Relaxed crystal structures

Rb2CrBr4 (P4/mmm), relaxed in r2SCAN+rVV10:
{"group": "P4/mmm", "cell": {"a": 7.697, "c": 4.336}, "sites": [["Rb", "2e", 0, 0.5, 0.5], ["Cr", "1a", 0, 0, 0], ["Br", "4j", 0.2301, 0.2301, 0]]}

Li2CrI4 (C2/m), relaxed in r2SCAN+rVV10:
{"group": "C2/m", "cell": {"a": 8.438, "b": 11.586, "c": 4.232, "beta": 92.33}, "sites": [["Cr", "2a", 0, 0, 0], ["Li", "4f", 0.25, 0.25, 0.5], ["I", "4g", 0, 0.24, 0], ["I", "4i", 0.2462, 0, 0.4544]]}

Cs2CrI4 (P21/m), relaxed in r2SCAN+rVV10:
{"group": "P2_1/m", "cell": {"a": 7.384, "b": 8.459, "c": 10.761, "beta": 106.1}, "sites": [["Cs", "2e", 0.7869, 0.25, 0.5741], ["Cs", "2e", 0.3413, 0.25, 0.0517], ["Cr", "2e", 0.9105, 0.25, 0.2052], ["I", "2e", 0.7964, 0.25, 0.9442], ["I", "2e", 0.2442, 0.25, 0.3857], ["I", "4f", 0.7544, 0.9843, 0.2637]]}

Cs2CrI4 (P21/c), relaxed in r2SCAN+rVV10:
{"group": "P2_1/c", "cell": {"a": 4.884, "b": 14.05, "c": 9.347, "beta": 90.3}, "sites": [["Cr", "2a", 0, 0, 0], ["Cs", "4e", 0.4846, 0.3322, 0.0786], ["I", "4e", 0.3887, 0.0619, 0.1991], ["I", "4e", -0.0135, 0.1782, 0.8814]]}
